Relaxed crystal structures

AlHf2O3 (P63/mmc), relaxed in r2SCAN:
{"group": "P6_3/mmc", "cell": {"a": 3.221, "c": 17.059}, "sites": [["Al", "2b", 0, 0, 0.25], ["Hf", "4f", "1/3", "2/3", 0.0722], ["O", "2c", "1/3", "2/3", 0.25], ["O", "4e", 0, 0, 0.1396]]}

AlHf2O3 (Pmmn), relaxed in r2SCAN:
{"group": "Pmmn", "origin": 2, "cell": {"a": 3.705, "b": 3.535, "c": 12.28}, "sites": [["Al", "2b", 0.25, 0.75, 0.012], ["Hf", "2a", 0.25, 0.25, 0.1944], ["Hf", "2a", 0.25, 0.25, 0.6064], ["O", "2b", 0.25, 0.75, 0.3119], ["O", "2b", 0.25, 0.75, 0.7307], ["O", "2b", 0.25, 0.75, 0.5201]]}

AlHf2O3 (P21/c), relaxed in r2SCAN:
{"group": "P2_1/c", "cell": {"a": 11.976, "b": 5.212, "c": 5.293, "beta": 94.58}, "sites": [["Al", "4e", 0.5043, 0.252, 0.4688], ["Hf", "4e", 0.1165, 0.0367, 0.1843], ["Hf", "4e", 0.3035, 0.5218, 0.2233], ["O", "4e", 0.0243, 0.3172, 0.3497], ["O", "4e", 0.1988, 0.7529, 0.4435], ["O", "4e", 0.2268, 0.2528, 0.9669]]}

AlHf2O3 (P-1), relaxed in r2SCAN:
{"group": "P-1", "cell": {"a": 34.642, "b": 5.202, "c": 5.246, "alpha": 90, "beta": 86.77, "gamma": 90.85}, "sites": [["O", "2i", 0.0076, 0.2591, 0.0086], ["O", "2i", 0.0076, 0.2424, 0.5085], ["Hf", "2i", 0.0326, 0.5447, 0.2444], ["Hf", "2i", 0.0326, 0.9618, 0.7444], ["O", "2i", 0.0623, 0.8467, 0.072], ["O", "2i", 0.0623, 0.6657, 0.5718], ["O", "2i", 0.0836, 0.349, 0.2161], ["O", "2i", 0.0836, 0.1678, 0.7165], ["Hf", "2i", 0.1133, 0.0526, 0.0438], ["Hf", "2i", 0.1132, 0.4698, 0.544], ["O", "2i", 0.1385, 0.7724, 0.2801], ["O", "2i", 0.1383, 0.7553, 0.7794], ["O", "2i", 0.1535, 0.2731, 0.7965], ["O", "2i", 0.1534, 0.2576, 0.2972], ["Hf", "2i", 0.1786, 0.5584, 0.0323], ["Hf", "2i", 0.1786, 0.9767, 0.5319], ["O", "2i", 0.2083, 0.8583, 0.8571], ["O", "2i", 0.209, 0.6848, 0.3564], ["O", "2i", 0.2287, 0.3598, 0.0064], ["O", "2i", 0.2296, 0.1827, 0.5026], ["Hf", "2i", 0.2591, 0.0655, 0.8296], ["Hf", "2i", 0.2596, 0.4867, 0.3276], ["O", "2i", 0.2866, 0.7778, 0.0621], ["O", "2i", 0.2858, 0.77, 0.5742], ["O", "2i", 0.2983, 0.2817, 0.5808], ["O", "2i", 0.2978, 0.2723, 0.0723], ["Hf", "2i", 0.3288, 0.5579, 0.8077], ["Hf", "2i", 0.3192, 0.9955, 0.3143], ["Al", "2i", 0.3763, 0.5217, 0.2929], ["Al", "2i", 0.3906, -0.0125, 0.0265], ["Al", "2i", 0.3901, -0.0151, 0.5552], ["Hf", "2i", 0.4216, 0.489, 0.7784], ["Al", "2i", 0.4465, 0.2412, 0.2702], ["Al", "2i", 0.4474, 0.7541, 0.2696], ["Hf", "2i", 0.471, -0.0015, 0.7609], ["Al", "1e", 0.5, 0.5, 0], ["Al", "1h", 0.5, 0.5, 0.5]]}

AlHf2O3 (P-1), relaxed in r2SCAN:
{"group": "P-1", "cell": {"a": 34.739, "b": 5.18, "c": 5.33, "alpha": 89.95, "beta": 86.53, "gamma": 90.69}, "sites": [["O", "2i", 0.0076, 0.258, 0.0118], ["O", "2i", 0.0076, 0.2433, 0.5118], ["Hf", "2i", 0.0326, 0.5439, 0.2434], ["Hf", "2i", 0.0325, 0.9612, 0.7435], ["O", "2i", 0.0625, 0.8358, 0.0602], ["O", "2i", 0.0626, 0.675, 0.5599], ["O", "2i", 0.0827, 0.337, 0.2255], ["O", "2i", 0.0827, 0.1767, 0.7255], ["Hf", "2i", 0.1127, 0.0492, 0.0416], ["Hf", "2i", 0.1126, 0.4695, 0.5432], ["O", "2i", 0.1378, 0.7674, 0.2722], ["O", "2i", 0.137, 0.7546, 0.7727], ["O", "2i", 0.1531, 0.2708, 0.8001], ["O", "2i", 0.1529, 0.2552, 0.2985], ["Hf", "2i", 0.1784, 0.55, 0.0351], ["Hf", "2i", 0.1775, 0.9764, 0.5299], ["O", "2i", 0.2056, 0.8486, 0.851], ["O", "2i", 0.2072, 0.6886, 0.3525], ["O", "2i", 0.2314, 0.3592, 0.0231], ["O", "2i", 0.2283, 0.1956, 0.5175], ["Hf", "2i", 0.2557, 0.0456, 0.8398], ["Hf", "2i", 0.2586, 0.4988, 0.3463], ["O", "2i", 0.2795, 0.8382, 0.1083], ["O", "2i", 0.2798, 0.7679, 0.5845], ["O", "2i", 0.3007, 0.2596, 0.6522], ["O", "2i", 0.3115, 0.3548, 0.1573], ["Al", "2i", 0.3401, 0.3704, 0.8349], ["Hf", "2i", 0.3159, 0.9906, 0.3511], ["Hf", "2i", 0.3717, 0.4893, 0.2993], ["Al", "2i", 0.3898, 0.9794, 0.0394], ["Al", "2i", 0.391, 0.9876, 0.5501], ["Hf", "2i", 0.4193, 0.4907, 0.7852], ["Al", "2i", 0.446, 0.2423, 0.27], ["Al", "2i", 0.4463, 0.7478, 0.2706], ["Hf", "2i", 0.4741, 0.9975, 0.7604], ["Al", "1e", 0.5, 0.5, 0], ["Al", "1h", 0.5, 0.5, 0.5]]}

AlHf2O3 (P1), relaxed in r2SCAN:
{"group": "P1", "cell": {"a": 33.968, "b": 5.222, "c": 5.283, "alpha": 90.15, "beta": 90.83, "gamma": 91.04}, "sites": [["O", "1a", 0.0077, 0.258, 0.013], ["O", "1a", 0.0077, 0.2422, 0.513], ["Hf", "1a", 0.0326, 0.5453, 0.2586], ["Hf", "1a", 0.0326, 0.9611, 0.7589], ["O", "1a", 0.0633, 0.8435, 0.0971], ["O", "1a", 0.0633, 0.6695, 0.5972], ["O", "1a", 0.0846, 0.3473, 0.2581], ["O", "1a", 0.0846, 0.1707, 0.7584], ["Hf", "1a", 0.1145, 0.0549, 0.0965], ["Hf", "1a", 0.1144, 0.4696, 0.597], ["O", "1a", 0.1402, 0.7743, 0.3433], ["O", "1a", 0.1401, 0.757, 0.8424], ["O", "1a", 0.1558, 0.2761, 0.8696], ["O", "1a", 0.1558, 0.2588, 0.3703], ["Hf", "1a", 0.1806, 0.5632, 0.1167], ["Hf", "1a", 0.1805, 0.9768, 0.6157], ["O", "1a", 0.2107, 0.8655, 0.9569], ["O", "1a", 0.2113, 0.6847, 0.4565], ["O", "1a", 0.2322, 0.3629, 0.1164], ["O", "1a", 0.2336, 0.1834, 0.6124], ["Hf", "1a", 0.2622, 0.0743, 0.9508], ["Hf", "1a", 0.2629, 0.4849, 0.4508], ["O", "1a", 0.2851, 0.7858, 0.1962], ["O", "1a", 0.285, 0.7691, 0.7178], ["O", "1a", 0.3064, 0.2858, 0.7118], ["O", "1a", 0.305, 0.2803, 0.2202], ["Hf", "1a", 0.3286, 0.5782, 0.9684], ["Hf", "1a", 0.3205, 0.966, 0.466], ["Hf", "1a", 0.373, 0.4423, 0.474], ["Al", "1a", 0.393, -0.0768, 0.215], ["Al", "1a", 0.3928, -0.0761, 0.7363], ["Hf", "1a", 0.4241, 0.4299, 0.9789], ["Al", "1a", 0.4494, 0.1859, 0.4809], ["Al", "1a", 0.4497, 0.6911, 0.4811], ["Hf", "1a", 0.4777, -0.0595, 0.983], ["Al", "1a", 0.5048, 0.4424, 0.2366], ["Al", "1a", 0.505, 0.444, 0.7345], ["Hf", "1a", 0.5326, -0.0531, 0.4861], ["Al", "1a", 0.5587, 0.1984, -0.0108], ["Al", "1a", 0.5594, 0.6974, -0.0034], ["Hf", "1a", 0.5889, 0.4444, 0.4944], ["Al", "1a", 0.6134, -0.0299, 0.2454], ["Al", "1a", 0.6102, -0.0517, 0.7353], ["Hf", "1a", 0.6523, 0.4635, -0.0172], ["Al", "1a", 0.6713, 0.1697, 0.5428], ["Al", "1a", 0.6604, 0.6827, 0.4822], ["O", "1a", 0.6974, 0.6578, 0.2341], ["O", "1a", 0.6972, 0.7317, 0.734], ["O", "1a", 0.7009, 0.2386, 0.8368], ["O", "1a", 0.714, 0.1825, 0.351], ["Hf", "1a", 0.7324, 0.9379, 0.044], ["Hf", "1a", 0.7404, 0.5124, 0.5372], ["O", "1a", 0.7679, 0.6566, 0.8662], ["O", "1a", 0.7687, 0.7898, 0.3549], ["O", "1a", 0.785, 0.1555, 0.0574], ["O", "1a", 0.7886, 0.2941, 0.5617], ["Hf", "1a", 0.8175, 0.4369, 0.8884], ["Hf", "1a", 0.8181, 0.0159, 0.3785], ["O", "1a", 0.8444, 0.7238, 0.1263], ["O", "1a", 0.844, 0.7392, 0.6261], ["O", "1a", 0.8598, 0.2267, 0.6587], ["O", "1a", 0.8585, 0.2393, 0.1574], ["Hf", "1a", 0.8846, 0.9444, 0.8995], ["Hf", "1a", 0.8845, 0.5273, 0.4028], ["O", "1a", 0.9154, 0.6545, 0.7382], ["O", "1a", 0.9153, 0.8257, 0.2392], ["O", "1a", 0.9364, 0.1554, 0.9026], ["O", "1a", 0.9364, 0.329, 0.4021], ["Hf", "1a", 0.9664, 0.4529, 0.7397], ["Hf", "1a", 0.9663, 0.0371, 0.2398], ["O", "1a", 0.9922, 0.7396, 0.9857], ["O", "1a", 0.9922, 0.7571, 0.4857]]}

AlHf2O3 (P-1), relaxed in r2SCAN:
{"group": "P-1", "cell": {"a": 33.786, "b": 5.278, "c": 5.346, "alpha": 90.17, "beta": 88.8, "gamma": 87.81}, "sites": [["O", "2i", 0.0078, 0.257, 0.0147], ["O", "2i", 0.0078, 0.239, 0.5147], ["Hf", "2i", 0.033, 0.5361, 0.2516], ["Hf", "2i", 0.0329, 0.9481, 0.7518], ["O", "2i", 0.0635, 0.8186, 0.0805], ["O", "2i", 0.0635, 0.65, 0.5806], ["O", "2i", 0.0842, 0.3136, 0.2459], ["O", "2i", 0.0842, 0.1447, 0.746], ["Hf", "2i", 0.1148, 0.0152, 0.0749], ["Hf", "2i", 0.1147, 0.4275, 0.575], ["O", "2i", 0.1401, 0.7248, 0.312], ["O", "2i", 0.1402, 0.7062, 0.8118], ["O", "2i", 0.1555, 0.2195, 0.8412], ["O", "2i", 0.1555, 0.2035, 0.3414], ["Hf", "2i", 0.1809, 0.4983, 0.0773], ["Hf", "2i", 0.1808, 0.9127, 0.5776], ["O", "2i", 0.212, 0.7765, 0.9026], ["O", "2i", 0.212, 0.619, 0.4025], ["O", "2i", 0.2314, 0.2734, 0.0733], ["O", "2i", 0.2316, 0.112, 0.5739], ["Hf", "2i", 0.2628, 0.9749, 0.8961], ["Hf", "2i", 0.2627, 0.3939, 0.3973], ["O", "2i", 0.2909, 0.6816, 0.1402], ["O", "2i", 0.2907, 0.672, 0.6405], ["O", "2i", 0.3024, 0.1771, 0.6546], ["O", "2i", 0.3015, 0.1703, 0.1556], ["Hf", "2i", 0.3276, 0.4435, 0.8956], ["Hf", "2i", 0.3276, 0.8917, 0.3929], ["Al", "2i", 0.3986, 0.1496, 0.1361], ["Al", "2i", 0.4003, 0.1482, 0.6359], ["Al", "2i", 0.3971, 0.65, 0.1395], ["Al", "2i", 0.3962, 0.6501, 0.6395], ["Hf", "2i", 0.4636, 0.8777, 0.8799], ["Hf", "2i", 0.4637, 0.3896, 0.379], ["Al", "2i", 0.4679, 0.3768, 0.8785], ["Al", "2i", 0.4686, 0.8883, 0.3791]]}

AlHf2O3 (Cmcm), relaxed in r2SCAN:
{"group": "Cmcm", "cell": {"a": 3.983, "b": 137.059, "c": 3.972}, "sites": [["Hf", "4c", 0, 0.0097, 0.25], ["O", "4c", 0, 0.0059, 0.75], ["O", "4c", 0.5, 0.0134, 0.25], ["Hf", "4c", 0.5, 0.029, 0.25], ["O", "4c", 0, 0.0252, 0.25], ["O", "4c", 0.5, 0.0328, 0.75], ["Hf", "4c", 0.5, 0.0483, 0.75], ["O", "4c", 0.5, 0.0446, 0.25], ["O", "4c", 0, 0.0521, 0.75], ["Hf", "4c", 0, 0.0676, 0.75], ["O", "4c", 0.5, 0.0639, 0.75], ["O", "4c", 0, 0.0714, 0.25], ["Hf", "4c", 0, 0.087, 0.25], ["O", "4c", 0, 0.0832, 0.75], ["O", "4c", 0.5, 0.0907, 0.25], ["Hf", "4c", 0.5, 0.1063, 0.25], ["O", "4c", 0, 0.1026, 0.25], ["O", "4c", 0.5, 0.1101, 0.75], ["Hf", "4c", 0.5, 0.1256, 0.75], ["O", "4c", 0.5, 0.1219, 0.25], ["O", "4c", 0, 0.1294, 0.75], ["Hf", "4c", 0, 0.145, 0.75], ["O", "4c", 0.5, 0.1412, 0.75], ["O", "4c", 0, 0.1488, 0.25], ["Hf", "4c", 0, 0.1644, 0.25], ["O", "4c", 0, 0.1604, 0.75], ["O", "4c", 0.5, 0.1684, 0.25], ["Hf", "4c", 0.5, 0.1835, 0.25], ["Al", "4c", 0, 0.186, 0.75], ["Al", "4c", 0, 0.2006, 0.25], ["Al", "4c", 0.5, 0.2007, 0.75], ["Hf", "4c", 0, 0.2165, 0.75], ["Al", "4c", 0.5, 0.2178, 0.25], ["Hf", "4c", 0, 0.2338, 0.25], ["Al", "4c", 0.5, 0.2326, 0.75], ["Al", "4c", 0, 0.2501, 0.75]]}

AlHf2O3 (Cmcm), relaxed in r2SCAN:
{"group": "Cmcm", "cell": {"a": 3.994, "b": 135.238, "c": 3.997}, "sites": [["Hf", "4c", 0, 0.0097, 0.25], ["O", "4c", 0, 0.006, 0.75], ["O", "4c", 0.5, 0.0134, 0.25], ["Hf", "4c", 0.5, 0.0292, 0.25], ["O", "4c", 0, 0.0255, 0.25], ["O", "4c", 0.5, 0.0329, 0.75], ["Hf", "4c", 0.5, 0.0487, 0.75], ["O", "4c", 0.5, 0.0449, 0.25], ["O", "4c", 0, 0.0524, 0.75], ["Hf", "4c", 0, 0.0681, 0.75], ["O", "4c", 0.5, 0.0644, 0.75], ["O", "4c", 0, 0.0718, 0.25], ["Hf", "4c", 0, 0.0876, 0.25], ["O", "4c", 0, 0.0839, 0.75], ["O", "4c", 0.5, 0.0913, 0.25], ["Hf", "4c", 0.5, 0.1071, 0.25], ["O", "4c", 0, 0.1034, 0.25], ["O", "4c", 0.5, 0.1108, 0.75], ["Hf", "4c", 0.5, 0.1265, 0.75], ["O", "4c", 0.5, 0.1228, 0.25], ["O", "4c", 0, 0.1303, 0.75], ["Hf", "4c", 0, 0.1461, 0.75], ["O", "4c", 0.5, 0.1423, 0.75], ["O", "4c", 0, 0.15, 0.25], ["Hf", "4c", 0, 0.1657, 0.25], ["O", "4c", 0, 0.1616, 0.75], ["O", "4c", 0.5, 0.1697, 0.25], ["Al", "4c", 0.5, 0.1836, 0.25], ["Al", "4c", 0, 0.1855, 0.75], ["Al", "4c", 0, 0.201, 0.25], ["Hf", "4c", 0.5, 0.1998, 0.75], ["Hf", "4c", 0, 0.2169, 0.75], ["Al", "4c", 0.5, 0.2168, 0.25], ["Al", "4c", 0, 0.2328, 0.25], ["Hf", "4c", 0.5, 0.2337, 0.75], ["Al", "4c", 0, 0.2501, 0.75]]}

AlHf2O3 (Amm2), relaxed in r2SCAN:
{"group": "Amm2", "cell": {"a": 4, "b": 3.982, "c": 146.755}, "sites": [["Hf", "2a", 0, 0, 0.018], ["O", "2a", 0, 0.5, 0.0144], ["O", "2b", 0.5, 0, 0.0217], ["Hf", "2b", 0.5, 0, 0.036], ["O", "2a", 0, 0, 0.0325], ["O", "2b", 0.5, 0.5, 0.0396], ["Hf", "2b", 0.5, 0.5, 0.0541], ["O", "2b", 0.5, 0, 0.0506], ["O", "2a", 0, 0.5, 0.0575], ["Hf", "2a", 0, 0.5, 0.072], ["O", "2b", 0.5, 0.5, 0.0686], ["O", "2a", 0, 0, 0.0755], ["Hf", "2a", 0, 0, 0.09], ["O", "2a", 0, 0.5, 0.0866], ["O", "2b", 0.5, 0, 0.0935], ["Hf", "2b", 0.5, 0, 0.1079], ["O", "2a", 0, 0, 0.1046], ["O", "2b", 0.5, 0.5, 0.1114], ["Hf", "2b", 0.5, 0.5, 0.126], ["O", "2b", 0.5, 0, 0.1225], ["O", "2a", 0, 0.5, 0.1294], ["Hf", "2a", 0, 0.5, 0.1439], ["O", "2b", 0.5, 0.5, 0.1405], ["O", "2a", 0, 0, 0.1474], ["Hf", "2a", 0, 0, 0.1619], ["O", "2a", 0, 0.5, 0.1585], ["O", "2b", 0.5, 0, 0.1654], ["Hf", "2b", 0.5, 0, 0.1798], ["O", "2a", 0, 0, 0.1765], ["O", "2b", 0.5, 0.5, 0.1834], ["Hf", "2b", 0.5, 0.5, 0.1979], ["O", "2b", 0.5, 0, 0.1944], ["O", "2a", 0, 0.5, 0.2013], ["Hf", "2a", 0, 0.5, 0.2158], ["O", "2b", 0.5, 0.5, 0.2124], ["O", "2a", 0, 0, 0.2193], ["Hf", "2a", 0, 0, 0.2338], ["O", "2a", 0, 0.5, 0.2304], ["O", "2b", 0.5, 0, 0.2373], ["Hf", "2b", 0.5, 0, 0.2518], ["O", "2a", 0, 0, 0.2484], ["O", "2b", 0.5, 0.5, 0.2553], ["Hf", "2b", 0.5, 0.5, 0.2698], ["O", "2b", 0.5, 0, 0.2663], ["O", "2a", 0, 0.5, 0.2732], ["Hf", "2a", 0, 0.5, 0.2877], ["O", "2b", 0.5, 0.5, 0.2843], ["O", "2a", 0, 0, 0.2912], ["Hf", "2a", 0, 0, 0.3057], ["O", "2a", 0, 0.5, 0.3023], ["O", "2b", 0.5, 0, 0.3092], ["Hf", "2b", 0.5, 0, 0.3237], ["O", "2a", 0, 0, 0.3203], ["O", "2b", 0.5, 0.5, 0.3272], ["Hf", "2b", 0.5, 0.5, 0.3416], ["O", "2b", 0.5, 0, 0.3382], ["O", "2a", 0, 0.5, 0.3454], ["Hf", "2a", 0, 0.5, 0.3604], ["O", "2b", 0.5, 0.5, 0.3563], ["Al", "2b", 0.5, 0, 0.3651], ["Hf", "2a", 0, 0, 0.3769], ["Al", "2b", 0.5, 0.5, 0.3783], ["Al", "2a", 0, 0.5, 0.3924], ["Al", "2b", 0.5, 0, 0.3926], ["Hf", "2b", 0.5, 0.5, 0.4073], ["Al", "2a", 0, 0, 0.4087], ["Hf", "2a", 0, 0.5, 0.4233], ["Al", "2b", 0.5, 0, 0.4225], ["Al", "2a", 0, 0, 0.4385], ["Al", "2b", 0.5, 0.5, 0.4385], ["Hf", "2b", 0.5, 0, 0.4536], ["Al", "2a", 0, 0.5, 0.4544], ["Hf", "2b", 0.5, 0.5, 0.4696], ["Al", "2a", 0, 0, 0.4683], ["Al", "2a", 0, 0.5, 0.4843], ["Al", "2b", 0.5, 0, 0.4843], ["Hf", "2a", 0, 0, 0.5002], ["Al", "2b", 0.5, 0.5, 0.4978]]}

AlHf2O3 (P21/m), relaxed in r2SCAN:
{"group": "P2_1/m", "cell": {"a": 7.738, "b": 3.171, "c": 6.477, "beta": 89.39}, "sites": [["Hf", "2e", 0.3144, 0.25, 0.1218], ["Hf", "2e", 0.6723, 0.25, 0.3654], ["Al", "2e", 0.9841, 0.25, 0.6584], ["O", "2e", 0.387, 0.25, 0.4335], ["O", "2e", 0.7748, 0.25, 0.0543], ["O", "2e", 0.4734, 0.25, 0.834]]}

AlHf2O3 (P-1), relaxed in r2SCAN:
{"group": "P-1", "cell": {"a": 5.157, "b": 5.142, "c": 35.945, "alpha": 93.43, "beta": 92.23, "gamma": 90.15}, "sites": [["O", "2i", 0.5469, 0.2571, 0.0034], ["O", "2i", 0.9168, 0.8295, 0.0212], ["Hf", "2i", 0.2469, 0.0546, 0.0305], ["Hf", "2i", 0.6852, 0.5597, 0.0427], ["O", "2i", 0.0147, 0.3418, 0.052], ["O", "2i", 0.3856, 0.785, 0.0697], ["O", "2i", 0.4779, 0.2768, 0.0766], ["O", "2i", 0.8499, 0.7204, 0.0941], ["Hf", "2i", 0.1782, 0.5016, 0.1036], ["Hf", "2i", 0.6167, 0.006, 0.1158], ["O", "2i", 0.9444, 0.2354, 0.1256], ["O", "2i", 0.3171, 0.8038, 0.143], ["O", "2i", 0.4093, 0.317, 0.1498], ["O", "2i", 0.7845, 0.8828, 0.1665], ["Hf", "2i", 0.1095, 0.1146, 0.1769], ["Hf", "2i", 0.5485, 0.6214, 0.1891], ["O", "2i", 0.8702, 0.3923, 0.1998], ["O", "2i", 0.2501, 0.8446, 0.2163], ["O", "2i", 0.3379, 0.3384, 0.2227], ["O", "2i", 0.7224, 0.7968, 0.2387], ["Hf", "2i", 0.039, 0.5621, 0.2502], ["Hf", "2i", 0.4808, 0.0681, 0.2623], ["O", "2i", 0.7887, 0.3204, 0.2751], ["O", "2i", 0.1805, 0.8689, 0.2893], ["O", "2i", 0.2671, 0.3838, 0.2952], ["O", "2i", 0.6588, 0.916, 0.3103], ["Hf", "2i", 0.9822, 0.1525, 0.3203], ["Hf", "2i", 0.4037, 0.6907, 0.3371], ["Al", "2i", 0.4486, 0.2009, 0.3801], ["Al", "2i", 0.9614, 0.4607, 0.3899], ["Al", "2i", 0.9734, 0.9393, 0.3934], ["Hf", "2i", 0.4825, 0.7191, 0.4247], ["Al", "2i", 0.2277, 0.2297, 0.4484], ["Al", "2i", 0.7405, 0.2281, 0.4481], ["Hf", "2i", 0.9909, 0.7372, 0.4719], ["Al", "1h", 0.5, 0.5, 0.5], ["Al", "1f", 0.5, 0, 0.5]]}

AlHf2O3 (Pmma), relaxed in r2SCAN:
{"group": "Pmma", "cell": {"a": 3.982, "b": 4.007, "c": 44.945}, "sites": [["Al", "2e", 0.25, 0, 0.022], ["Al", "2e", 0.25, 0, 0.1157], ["Al", "2e", 0.25, 0, 0.9285], ["Al", "2f", 0.25, 0.5, 0.0714], ["Hf", "2e", 0.25, 0, 0.2359], ["Hf", "2e", 0.25, 0, 0.4706], ["Hf", "2e", 0.25, 0, 0.7051], ["Hf", "2f", 0.25, 0.5, 0.1771], ["Hf", "2f", 0.25, 0.5, 0.4122], ["Hf", "2f", 0.25, 0.5, 0.6467], ["Hf", "2f", 0.25, 0.5, 0.8818], ["Hf", "2f", 0.25, 0.5, 0.9729], ["O", "2e", 0.25, 0, 0.1893], ["O", "2e", 0.25, 0, 0.2836], ["O", "2e", 0.25, 0, 0.4233], ["O", "2e", 0.25, 0, 0.5181], ["O", "2e", 0.25, 0, 0.6578], ["O", "2e", 0.25, 0, 0.7526], ["O", "2f", 0.25, 0.5, 0.2242], ["O", "2f", 0.25, 0.5, 0.3647], ["O", "2f", 0.25, 0.5, 0.4595], ["O", "2f", 0.25, 0.5, 0.5992], ["O", "2f", 0.25, 0.5, 0.694], ["O", "2f", 0.25, 0.5, 0.8351]]}

AlHf2O3 (Cmmm), relaxed in r2SCAN:
{"group": "Cmmm", "cell": {"a": 4.014, "b": 133.96, "c": 3.99}, "sites": [["Al", "2b", 0.5, 0, 0], ["Al", "2d", 0, 0, 0.5], ["Hf", "4i", 0, 0.0147, 0], ["Al", "4j", 0.5, 0.0163, 0.5], ["Hf", "4j", 0, 0.0328, 0.5], ["Al", "4i", 0.5, 0.0311, 0], ["Al", "4i", 0, 0.0476, 0], ["Al", "4j", 0.5, 0.0477, 0.5], ["Hf", "4j", 0, 0.0633, 0.5], ["Al", "4i", 0.5, 0.0625, 0], ["Hf", "4i", 0, 0.083, 0], ["O", "4j", 0, 0.079, 0.5], ["O", "4i", 0.5, 0.0871, 0], ["Hf", "4i", 0.5, 0.1027, 0], ["O", "4i", 0, 0.0988, 0], ["O", "4j", 0.5, 0.1065, 0.5], ["Hf", "4j", 0.5, 0.1225, 0.5], ["O", "4i", 0.5, 0.1187, 0], ["O", "4j", 0, 0.1261, 0.5], ["Hf", "4j", 0, 0.142, 0.5], ["O", "4j", 0.5, 0.1383, 0.5], ["O", "4i", 0, 0.1458, 0], ["Hf", "4i", 0, 0.1617, 0], ["O", "4j", 0, 0.1579, 0.5], ["O", "4i", 0.5, 0.1654, 0], ["Hf", "4i", 0.5, 0.1813, 0], ["O", "4i", 0, 0.1776, 0], ["O", "4j", 0.5, 0.185, 0.5], ["Hf", "4j", 0.5, 0.201, 0.5], ["O", "4i", 0.5, 0.1972, 0], ["O", "4j", 0, 0.2047, 0.5], ["Hf", "4j", 0, 0.2205, 0.5], ["O", "4j", 0.5, 0.2168, 0.5], ["O", "4i", 0, 0.2243, 0], ["Hf", "4i", 0, 0.2402, 0], ["O", "4j", 0, 0.2364, 0.5], ["O", "4i", 0.5, 0.2439, 0]]}
